Relaxed structures: P63/mcm Y5Si3(0001) on P63/mmc AuSn(0001)

1 cell of Y5Si3(0001) on 4 of AuSn(0001), with [2-1-10] along [11-20]; the film is strained by +2.8% and +2.8% in the plane and −1.8% along its normal. The learned potential PET-MAD placed the film on the substrate, for up to three pairs of terminations. DFT then relaxed up to 6 Å on each side of the interface, with the rest of the substrate held and the rest of the film rigid, and the same atoms of each slab alone.

The interface (20 Au, 12 Si, 20 Sn and 20 Y atoms), relaxed in r2SCAN+rVV10:
72
Lattice="8.6686 0 0 -4.3343 7.5072 0 0 0 38.4" pbc="T T F"
Sn 2.16 1.251 7.281
Sn 6.495 1.251 7.281
Sn -0.007 5.005 7.281
Sn 4.328 5.005 7.281
Au 4.328 0 8.467
Au 8.662 0 8.467
Au 2.161 3.754 8.467
Au 6.495 3.754 8.467
Sn -0.003 2.502 9.915
Sn 4.331 2.502 9.915
Sn -2.17 6.256 9.915
Sn 2.164 6.256 9.915
Au 4.332 0 11.345
Au 8.666 0 11.345
Au 2.165 3.753 11.345
Au 6.499 3.753 11.345
Sn 2.167 1.251 12.753
Sn 6.501 1.251 12.753
Sn 0 5.005 12.753
Sn 4.334 5.005 12.753
Au 0 0 14.15
Au 4.334 0 14.15
Au -2.167 3.754 14.15
Au 2.167 3.754 14.15
Sn 0.104 2.45 15.436
Sn 4.37 2.539 15.493
Sn 2.155 6.326 15.486
Sn -2.337 6.123 15.558
Au -0.26 7.397 16.884
Au -1.826 3.502 17.033
Au 2.496 4 17.074
Sn 1.919 1.333 17.527
Au 4.339 6.364 17.46
Sn 6.344 0.912 18.029
Sn 0.413 5.271 18.343
Sn 4.708 3.696 18.747
Au 0 1.153 19.372
Au 4.155 0.909 19.803
Au -1.256 3.645 19.863
Y -2.561 6.339 19.917
Au 2.763 6.313 19.904
Y 1.914 3.265 20.221
Y 5.201 2.793 21.922
Si 2.808 0.853 22.029
Y 0.782 6.442 22.034
Si 3.643 5.361 22.052
Y -0.311 0.866 22.172
Si -0.632 3.837 22.229
Y 2.018 3.344 23.523
Y -2.446 5.885 23.469
Si 0.997 0.844 25.071
Y 4.142 0.846 25.076
Y -1.332 2.732 25.117
Si 4.581 3.801 25.082
Si 0.237 5.436 25.058
Y 2.989 6.493 25.128
Y 1.937 3.349 26.667
Y -2.397 5.849 26.666
Y -0.214 0.845 28.2
Si 2.931 0.844 28.218
Y 5.182 2.734 28.199
Si -0.723 3.74 28.223
Si 3.613 5.458 28.222
Y 0.848 6.464 28.2
Y 1.939 3.344 29.948
Y -2.4 5.849 29.948
Si 0.806 0.843 31.103
Y 3.935 0.842 31.139
Y -1.229 2.871 31.142
Si 4.668 3.617 31.101
Si 0.333 5.572 31.097
Y 3.103 6.332 31.144

The strained slab of P63/mcm Y5Si3(0001) alone (12 Si and 20 Y atoms), relaxed in r2SCAN+rVV10:
32
Lattice="8.6686 0 0 -4.3343 7.5072 0 0 0 24" pbc="T T F"
Y 1.985 3.314 6.607
Y -2.396 5.853 6.607
Si 2.884 0.838 7.995
Si -0.655 3.8 7.98
Si 3.68 5.381 7.99
Y -0.155 0.848 8.344
Y 5.208 2.756 8.347
Y 0.862 6.426 8.361
Y 1.974 3.348 9.694
Y -2.361 5.845 9.694
Si 1.006 0.842 11.249
Y 4.15 0.843 11.331
Y -1.286 2.704 11.325
Si 4.623 3.759 11.25
Si 0.296 5.445 11.265
Y 3.05 6.485 11.332
Y 1.969 3.341 12.852
Y -2.365 5.842 12.851
Y -0.183 0.837 14.385
Si 2.962 0.837 14.403
Y 5.213 2.727 14.384
Si -0.691 3.732 14.408
Si 3.645 5.45 14.407
Y 0.88 6.456 14.385
Y 1.97 3.336 16.133
Y -2.369 5.841 16.133
Si 0.837 0.835 17.288
Y 3.967 0.834 17.324
Y -1.198 2.863 17.327
Si 4.699 3.609 17.286
Si 0.365 5.564 17.282
Y 3.134 6.325 17.329

The interface (20 Au, 12 Si, 20 Sn and 20 Y atoms), relaxed in r2SCAN+rVV10:
72
Lattice="8.6686 0 0 -4.3343 7.5072 0 0 0 38.4" pbc="T T F"
Sn 2.16 1.251 6.738
Sn 6.495 1.251 6.738
Sn -0.007 5.005 6.738
Sn 4.328 5.005 6.738
Au 4.328 0 7.924
Au 8.662 0 7.924
Au 2.161 3.754 7.924
Au 6.495 3.754 7.924
Sn -0.003 2.502 9.372
Sn 4.331 2.502 9.372
Sn -2.17 6.256 9.372
Sn 2.164 6.256 9.372
Au 4.332 0 10.802
Au 8.666 0 10.802
Au 2.165 3.753 10.802
Au 6.499 3.753 10.802
Sn 2.167 1.251 12.21
Sn 6.501 1.251 12.21
Sn 0 5.005 12.21
Sn 4.334 5.005 12.21
Au 0 0 13.607
Au 4.334 0 13.607
Au -2.167 3.754 13.607
Au 2.167 3.754 13.607
Sn 4.346 2.443 14.967
Sn 0.03 2.619 14.982
Sn -2.232 6.281 14.991
Sn 2.165 6.283 15.047
Au 6.458 3.768 16.344
Au 8.474 0.221 16.393
Au 2.518 3.923 16.461
Au 0.004 7.233 16.474
Sn 2.19 1.28 17.676
Sn 0.059 4.102 17.816
Sn 4.911 5.455 17.802
Sn 5.748 1.708 17.948
Y 2.081 6.264 18.947
Au -0.246 1.119 19.001
Au -0.983 6.658 18.993
Au 3.325 3.371 19.075
Au -2.09 3.873 19.75
Y 4.314 1.247 20.994
Y 0.911 3.095 20.971
Y -3.34 6.672 21.015
Si 7.36 1.022 21.236
Si -0.499 5.781 21.241
Si 3.664 4.154 21.369
Y 2.029 6.188 22.538
Y 6.414 3.632 22.555
Y -0.083 1.138 24.093
Si 5.457 1.171 24.137
Y 3.109 3.023 24.108
Si 0.334 4.094 24.139
Si 4.713 5.719 24.113
Y -1.203 6.822 24.093
Y 6.386 3.658 25.71
Y 2.052 6.159 25.709
Y 4.204 1.155 27.234
Y 0.976 3.015 27.236
Y -3.355 6.798 27.237
Si 7.378 1.112 27.28
Si 3.69 4.073 27.28
Si -0.568 5.787 27.282
Y 6.389 3.655 28.715
Y 2.05 6.159 29.004
Y -0.148 1.095 30.165
Y 3.102 3.092 30.16
Y -1.127 6.788 30.16
Si 5.406 1.301 30.328
Si 0.249 3.979 30.326
Si 4.841 5.68 30.325
Y 6.389 3.661 31.734

The strained slab of P63/mcm Y5Si3(0001) alone (12 Si and 20 Y atoms), relaxed in r2SCAN+rVV10:
32
Lattice="8.6686 0 0 -4.3343 7.5072 0 0 0 25.6" pbc="T T F"
Y 2.05 6.218 6.684
Si 7.367 1.059 8.132
Si 3.581 4.184 8.105
Si -0.478 5.89 8.12
Y 4.288 1.259 8.32
Y 0.88 3.122 8.312
Y -3.362 6.75 8.335
Y 6.386 3.709 9.517
Y 2.046 6.21 9.771
Si 5.421 1.237 11.212
Si 0.334 4.108 11.22
Si 4.742 5.793 11.223
Y -0.111 1.206 11.273
Y 3.127 3.084 11.267
Y -1.194 6.849 11.27
Y 6.385 3.708 12.805
Y 2.051 6.209 12.804
Y 4.202 1.206 14.33
Y 0.975 3.065 14.331
Y -3.357 6.848 14.332
Si 7.377 1.162 14.375
Si 3.689 4.123 14.375
Si -0.57 5.837 14.377
Y 6.387 3.705 15.811
Y 2.049 6.209 16.099
Y -0.149 1.145 17.26
Y 3.1 3.143 17.255
Y -1.129 6.838 17.256
Si 5.405 1.352 17.423
Si 0.247 4.029 17.422
Si 4.84 5.731 17.42
Y 6.387 3.712 18.829

The interface (20 Au, 12 Si, 20 Sn and 20 Y atoms), relaxed in r2SCAN+rVV10:
72
Lattice="8.6686 0 0 -4.3343 7.5072 0 0 0 38.4" pbc="T T F"
Sn 2.16 1.251 6.837
Sn 6.495 1.251 6.837
Sn -0.007 5.005 6.837
Sn 4.328 5.005 6.837
Au 4.328 0 8.022
Au 8.662 0 8.022
Au 2.161 3.754 8.022
Au 6.495 3.754 8.022
Sn -0.003 2.502 9.47
Sn 4.331 2.502 9.47
Sn -2.17 6.256 9.47
Sn 2.164 6.256 9.47
Au 4.332 0 10.9
Au 8.666 0 10.9
Au 2.165 3.753 10.9
Au 6.499 3.753 10.9
Sn 2.167 1.251 12.309
Sn 6.501 1.251 12.309
Sn 0 5.005 12.309
Sn 4.334 5.005 12.309
Au 0 0 13.705
Au 4.334 0 13.705
Au -2.167 3.754 13.705
Au 2.167 3.754 13.705
Sn 2.183 6.271 15.108
Sn -0.096 2.547 15.175
Sn 4.355 2.542 15.167
Sn -2.159 6.201 15.174
Au 2.149 3.78 16.477
Au -4.295 7.496 16.452
Au 0.092 7.459 16.486
Au 6.451 3.727 16.767
Sn 2.301 1.295 17.704
Sn 6.525 1.199 17.867
Sn 0.039 4.92 17.878
Sn 4.253 5.025 17.857
Au 0.212 0.261 19.186
Au 2.208 3.695 19.338
Au -0.125 7.311 19.266
Au -2.18 4.828 19.621
Y 2.433 6.464 20.635
Y -1.045 2.497 20.804
Si 5.08 1.115 21.132
Si -3.422 6.368 21.077
Y 2.256 1.305 21.186
Si 1.375 3.983 21.653
Y 4.338 3.806 21.89
Y -0.689 5.926 22.064
Si 2.097 5.412 23.662
Y 5.911 0.892 23.864
Si -2.153 3.834 23.898
Y -3.79 6.597 23.938
Si 2.879 0.837 24.077
Y 0.605 2.72 24.08
Y 3.857 3.377 25.424
Y -0.477 5.878 25.423
Y 1.667 0.873 26.953
Si 4.844 0.874 27.011
Y -1.548 2.729 26.956
Si 1.199 3.774 27.013
Si -3.134 5.481 27.013
Y 2.786 6.525 26.955
Y 3.857 3.373 28.543
Y -0.474 5.878 28.544
Y 6.037 0.875 29.933
Y 0.599 2.741 29.931
Y -3.736 6.517 29.926
Si 2.99 0.872 30.228
Si -2.21 3.875 30.225
Si 2.124 5.378 30.223
Y 3.855 3.386 31.608
Y -0.482 5.876 31.609

The strained slab of P63/mcm Y5Si3(0001) alone (12 Si and 20 Y atoms), relaxed in r2SCAN+rVV10:
32
Lattice="8.6686 0 0 -4.3343 7.5072 0 0 0 24" pbc="T T F"
Y 1.813 0.927 6.64
Y -1.627 2.913 6.64
Y 2.706 6.446 6.628
Si 4.948 0.923 6.677
Si 1.143 3.737 6.701
Si -3.197 5.626 6.677
Y 3.859 3.426 7.822
Y -0.486 5.934 7.822
Si 2.909 0.93 9.598
Y 6.036 0.923 9.584
Y 0.597 2.793 9.603
Si -2.172 3.863 9.598
Si 2.158 5.496 9.582
Y -3.742 6.568 9.583
Y 3.852 3.427 11.146
Y -0.482 5.928 11.146
Y 1.662 0.923 12.676
Si 4.84 0.925 12.733
Y -1.553 2.779 12.679
Si 1.194 3.824 12.736
Si -3.139 5.532 12.736
Y 2.781 6.575 12.678
Y 3.852 3.423 14.266
Y -0.479 5.928 14.267
Y -3.741 6.567 15.649
Y 6.032 0.925 15.656
Y 0.594 2.791 15.654
Si -2.215 3.925 15.947
Si 2.119 5.428 15.945
Si 2.985 0.922 15.951
Y 3.85 3.436 17.331
Y -0.487 5.926 17.331
